Relaxed surfaces of SiB6 (R-3m)

Miller indices refer to the conventional cell with roughly a = 4.9 Å, c = 20.6 Å. A slab's termination, or an adsorbate's site, needn't be the most stable one. Unless it was free, the lattice is the bulk crystal's, which may come from another functional.

A (0001) slab (24 B and 4 Si atoms), relaxed in r2SCAN:
28
Lattice="4.7637 0 0 -2.3819 4.1255 0 0 0 25.9236" pbc="T T F"
Si 0 0 6.913
B 1.507 0.87 7.921
B 3.257 0.87 7.921
B 2.382 2.386 7.921
B -0.975 2.187 9.016
B 0.975 2.187 9.016
B 0 3.876 9.016
B 0.975 0.563 9.649
B 3.789 0.563 9.649
B 2.382 3 9.649
B 2.382 0.359 10.748
B 1.502 1.883 10.748
B 3.262 1.883 10.748
Si 0 2.75 11.8
Si 0 2.75 14.123
B 0 1.016 15.175
B -1.502 3.618 15.175
B 1.502 3.618 15.175
B 1.407 0.812 16.275
B 3.357 0.812 16.275
B 2.382 2.501 16.275
B 0 1.624 16.907
B -0.975 3.313 16.907
B 0.975 3.313 16.907
B 0.875 0.505 18.003
B 3.889 0.505 18.003
B 2.382 3.115 18.003
Si 2.382 1.375 19.011

A (01-18) slab (60 B and 10 Si atoms), relaxed in r2SCAN:
70
Lattice="4.7637 0 0 0 13.1822 0 0 0 26.2935" pbc="T T F"
B 0 12.132 7.031
Si 2.382 9.512 7.335
B 0.878 10.799 7.662
B 3.886 10.799 7.662
B 1.491 12.539 7.831
B 3.273 12.539 7.831
B 0 0.252 7.948
B 2.382 8.621 9.137
B 0 10.471 9.207
B 1.415 11.477 9.285
B 3.349 11.477 9.285
B 0.888 0.019 9.448
B 3.876 0.019 9.448
Si 0 6.053 9.577
B 1.502 7.349 9.968
B 3.262 7.349 9.968
Si 2.382 1.071 10.228
B 0.975 9.067 10.153
B 3.788 9.067 10.153
B 2.382 10.092 10.246
B 0 11.921 10.299
B 0 5.186 11.397
B 2.382 7.026 11.499
B 0.972 8.057 11.575
B 3.792 8.057 11.575
B 1.502 9.762 11.772
B 3.262 9.762 11.772
Si 2.382 2.644 11.868
Si 0 11.068 12.164
B 0.869 3.915 12.258
B 3.895 3.915 12.258
B 1.41 5.614 12.433
B 3.354 5.614 12.433
B 0 6.639 12.501
B 2.382 8.494 12.594
B 2.382 1.74 13.7
B 0 3.595 13.793
B 1.41 4.62 13.861
B 3.354 4.62 13.861
B 0.869 6.318 14.036
B 3.895 6.318 14.036
Si 0 12.348 14.129
Si 2.382 7.59 14.426
B 1.502 0.471 14.521
B 3.262 0.471 14.521
B 0.972 2.176 14.719
B 3.792 2.176 14.719
B 2.382 3.208 14.794
B 0 5.047 14.896
B 2.382 0.142 16.047
B 0 11.494 15.994
B 0.975 1.167 16.14
B 3.788 1.167 16.14
Si 2.382 9.163 16.065
B 1.502 2.884 16.326
B 3.262 2.884 16.326
Si 0 4.18 16.716
B 0.888 10.214 16.845
B 3.876 10.214 16.845
B 1.415 11.939 17.009
B 3.349 11.939 17.009
B 0 12.945 17.086
B 2.382 1.613 17.156
B 0 9.982 18.345
B 1.491 10.877 18.462
B 3.273 10.877 18.462
B 0.878 12.617 18.631
B 3.886 12.617 18.631
Si 2.382 0.722 18.959
B 0 11.284 19.263

A (1 0 -1 10) slab (72 B and 12 Si atoms), relaxed in r2SCAN:
84
Lattice="4.7637 0 0 0 15.5516 0 0 0 29.0065" pbc="T T F"
Si 0 4.318 7.167
B 1.472 4.103 8.602
B 3.292 4.103 8.602
Si 2.382 7.607 8.764
B 2.382 5.573 9.09
B 2.382 2.894 9.401
B 0.875 8.15 9.999
B 3.889 8.15 9.999
B 0.974 5.005 10.068
B 3.79 5.005 10.068
B 0.875 3.203 10.167
B 3.888 3.203 10.167
B 0 6.672 10.606
B 0 9.612 10.62
Si 0 11.691 10.626
B 2.382 5.564 10.912
B 2.382 2.586 11.119
B 1.408 7.209 11.474
B 3.356 7.209 11.474
B 1.422 8.981 11.525
B 3.342 8.981 11.525
B 1.51 4.124 11.582
B 3.254 4.124 11.582
B 1.505 12.133 11.924
B 3.259 12.133 11.924
B 0 6.618 12.424
B 0 9.485 12.439
B 2.382 10.621 12.354
Si 2.382 0.215 12.685
B 2.382 13.554 12.658
Si 0 4.64 12.793
B 0.877 8.019 12.978
B 3.887 8.019 12.978
B 0.965 11.045 13.292
B 3.799 11.045 13.292
B 0.966 12.789 13.542
B 3.798 12.789 13.542
B 0.883 0.249 14.093
B 3.881 0.249 14.093
B 2.382 10.342 14.142
Si 2.382 8.338 14.241
B 2.382 13.18 14.499
B 0 14.275 14.507
Si 0 3.565 14.765
B 0 1.562 14.864
B 1.499 11.655 14.913
B 3.265 11.655 14.913
B 1.416 14.667 15.464
B 3.348 14.667 15.464
B 1.417 0.858 15.715
B 3.347 0.858 15.715
B 1.505 3.884 16.029
B 3.259 3.884 16.029
Si 2.382 7.264 16.213
Si 0 11.689 16.321
B 0 13.902 16.348
B 2.382 2.419 16.568
B 2.382 5.286 16.582
B 0 1.282 16.652
B 0.877 15.322 17.083
B 3.887 15.322 17.083
B 0.872 7.779 17.424
B 3.892 7.779 17.424
B 0.96 2.923 17.481
B 3.803 2.923 17.481
B 0.974 4.695 17.533
B 3.79 4.695 17.533
B 0 9.317 17.888
B 0 6.339 18.094
Si 2.382 0.212 18.381
B 2.382 2.292 18.387
B 2.382 5.231 18.401
B 1.506 8.7 18.84
B 3.257 8.7 18.84
B 1.408 6.899 18.939
B 3.356 6.899 18.939
B 1.507 3.754 19.007
B 3.256 3.754 19.007
B 0 9.009 19.605
B 0 6.331 19.916
Si 0 4.297 20.243
B 0.91 7.8 20.404
B 3.854 7.8 20.404
Si 2.382 7.586 21.839

A (1 1 -2 15) slab (108 B and 18 Si atoms), relaxed in r2SCAN with the first 59 atoms held:
126
Lattice="8.251 0 0 -1.3752 13.949 0 0 0 27.4165" pbc="T T F"
B 4.935 6.272 11.241
B 1.619 7.444 11.282
Si 2.75 1.922 11.377
B 4.635 9.292 11.433
B 3.616 3.753 11.499
B 0.81 5.911 11.461
B 7.742 3.226 11.82
B 3.316 6.608 11.792
B 0.509 8.765 11.755
Si 1.375 10.596 11.876
B 2.506 5.074 11.971
B 7.441 6.246 12.012
B 7.233 8.012 12.214
B 1.018 2.472 12.28
B 0.81 4.238 12.481
B 5.745 5.41 12.522
Si 5.501 13.838 12.617
B 7.742 1.719 12.739
B 4.935 3.877 12.702
B 0.509 7.259 12.673
B 7.441 4.574 13.032
B 4.635 6.731 12.995
B 3.616 1.192 13.06
Si 5.501 8.562 13.116
B 6.632 3.041 13.211
B 3.316 4.213 13.252
B 5.144 0.439 13.52
B 3.107 5.978 13.454
B 4.935 2.205 13.721
B 1.619 3.377 13.762
B 0.81 1.843 13.942
B 4.635 5.225 13.913
Si 1.375 11.804 13.858
B 2.241 13.635 13.979
B 0.509 4.698 14.235
B 3.316 2.54 14.272
B 6.367 13.107 14.3
Si 1.375 6.529 14.356
B 2.506 1.007 14.452
B 7.441 2.179 14.492
B 7.233 3.945 14.694
B -0.357 12.354 14.76
B 0.81 0.171 14.961
B 5.745 1.343 15.002
Si 5.501 9.771 15.098
B 0.509 3.192 15.153
B 6.367 11.601 15.219
B 3.56 13.759 15.182
B 7.441 0.507 15.512
B 4.635 2.664 15.475
B 2.241 11.074 15.541
Si 5.501 4.495 15.596
B 3.316 0.146 15.732
B 5.256 12.923 15.692
B 3.107 1.911 15.934
B 3.769 10.321 16
B 3.56 12.086 16.202
B 0.244 13.258 16.242
Si 1.375 7.737 16.338
B -0.563 11.498 7.064
B 0.925 10.971 7.413
Si 6.907 8.148 7.72
B 2.453 10.556 7.701
B -0.45 9.954 7.798
B 0.075 12.573 8.069
B 3.647 9.524 8.161
B 6.565 11.189 8.271
B 5.131 8.68 8.535
B 5.051 10.485 8.788
Si 2.761 6.069 8.923
B 1.705 11.668 8.928
B 3.611 7.91 8.994
B 0.88 10.012 9.026
B 3.349 10.802 9.326
B -0.517 7.311 9.352
B 2.537 9.233 9.517
B -0.78 10.325 9.535
B 0.684 12.95 9.506
B -0.865 12.164 9.707
B 1.014 6.567 9.792
B 0.789 8.342 10.011
B 5.761 9.503 10.039
Si 6.876 3.978 10.165
B -0.507 5.801 10.248
B 4.925 7.982 10.195
B 0.555 11.368 10.252
B 4.67 10.846 10.521
B 3.621 5.267 10.577
B -0.828 8.656 10.556
B 6.614 7.116 10.735
B 3.313 8.305 10.766
Si 5.816 12.419 10.869
B 5.137 4.504 11.038
B 3.129 10.093 10.996
B 4.63 1.162 16.389
B -0.566 11.715 16.431
B 2.291 9.522 16.546
B 0.505 0.625 16.71
B 1.934 12.399 16.748
Si 1.373 2.445 16.811
B 6.384 9.023 16.808
B 1.151 10.847 16.971
B 6.064 12.041 16.971
Si 4.85 6.137 17.116
B 5.861 13.821 17.172
B -0.328 8.203 17.33
B -0.54 10.034 17.466
B 4.359 11.21 17.463
B -0.871 13.082 17.617
B 3.618 9.635 17.715
B 6.217 7.527 17.773
Si 5.494 0.397 18.038
B 6.091 10.406 17.963
B 3.259 12.524 17.959
B 5.11 8.937 18.152
B 1.921 9.938 18.313
B 1.777 11.76 18.406
B 0.364 9.203 18.769
B -0.711 7.777 18.949
B 3.286 10.997 18.877
B -0.87 10.549 19.22
Si 0.042 12.316 19.225
B 6.052 8.174 19.387
B 5.792 9.862 19.658
B 7.304 9.008 19.933
Si 4.29 10.842 20.645

A (1 1 -2 12) slab (96 B and 16 Si atoms), relaxed in r2SCAN:
112
Lattice="8.251 0 0 2.7503 11.9797 0 0 0 25.015" pbc="T T F"
B 7.782 0.652 7.003
Si 9.711 8.789 6.951
B 10.586 10.666 7.012
B 3.023 2.613 7.092
B 9.254 11.706 7.287
B 1.233 0.322 7.519
B 2.801 0.996 7.521
B 6.482 10.077 7.48
B 7.906 9.257 7.789
B 7.814 11.055 7.809
B 8.531 1.615 8.149
B 4.079 2.163 8.076
Si 1.537 3.146 8.096
B 3.57 10.727 8.123
B 6.357 8.588 8.276
B 6.22 11.607 8.292
Si 5.499 6.755 8.388
B 7.076 0.923 8.584
B 5.22 10.047 8.606
B 2.25 8.069 8.684
B 10.175 11.088 8.679
B 0.456 0.219 9.176
B 3.764 7.368 9.207
B 3.545 9.154 9.248
B 8.528 10.235 9.219
Si 5.381 1.509 9.433
B 7.672 8.75 9.505
B 7.46 11.607 9.555
B 2.255 6.634 9.732
Si 1.399 4.784 9.806
B 10.174 9.504 9.78
B 6.016 9.192 9.956
B 5.88 10.992 10.001
B 6.368 6.131 10.112
B 9.387 7.984 10.09
B 7.897 5.42 10.646
B 4.382 8.412 10.591
B 7.35 10.215 10.557
B 7.682 7.209 10.662
B 3.577 6.897 10.928
B 3.261 9.771 10.948
Si 4.155 11.619 10.87
B 6.363 4.727 11.183
B 6.052 7.592 11.178
Si 5.489 2.901 11.275
B 1.952 7.261 11.443
B 5.248 6.092 11.517
B 9.984 9.038 11.483
B 2.25 4.259 11.585
B 8.495 6.482 12.027
B 3.263 8.353 12.002
B 3.772 3.557 12.118
B 3.568 5.33 12.137
Si 8.232 9.663 12.3
B 7.682 4.977 12.373
B 7.375 7.837 12.361
B 1.944 5.722 12.642
Si 1.394 1.036 12.715
B 2.251 2.862 12.654
B 6.058 5.37 12.878
B 5.854 7.143 12.897
B 6.364 2.346 13.013
B 1.131 4.217 12.988
B 7.377 6.44 13.43
B 7.893 1.661 13.531
B 4.379 4.608 13.498
B 7.674 3.439 13.572
Si 4.137 7.799 13.74
B 3.574 3.108 13.837
B 3.263 5.973 13.832
B 6.365 0.928 14.067
B 6.049 3.803 14.086
Si 8.222 11.061 14.145
B 5.244 2.288 14.424
B 1.944 3.49 14.353
B 1.729 5.279 14.369
B 2.276 0.484 14.458
B 8.491 2.715 14.925
B 3.258 4.568 14.903
B 6.497 11.687 15.014
B 3.61 1.507 15.059
B 7.703 1.195 15.235
Si 8.227 5.916 15.209
B 7.371 4.065 15.282
B 1.954 1.949 15.509
B 4.917 11.072 15.46
Si 4.245 9.191 15.582
B 1.099 0.464 15.796
B 6.081 1.546 15.767
B 5.862 3.332 15.808
B 9.17 10.48 15.839
B 7.376 2.631 16.331
B 10.452 11.591 16.336
B 4.406 0.652 16.409
B 2.55 9.776 16.431
Si 4.127 3.945 16.627
B 3.269 2.111 16.739
B 6.156 11.072 16.723
Si 8.089 7.553 16.919
B 5.548 8.536 16.939
B 9.346 9.085 16.866
B 8.806 11.952 16.891
B 1.72 1.443 17.226
B 4.562 11.624 17.206
B 3.144 0.622 17.535
B 6.825 9.704 17.494
B 8.393 10.377 17.496
B 3.122 10.973 17.728
B 6.604 8.086 17.923
B 7.292 0.033 18.003
B 10.095 10.048 18.012
Si 8.167 1.91 18.064
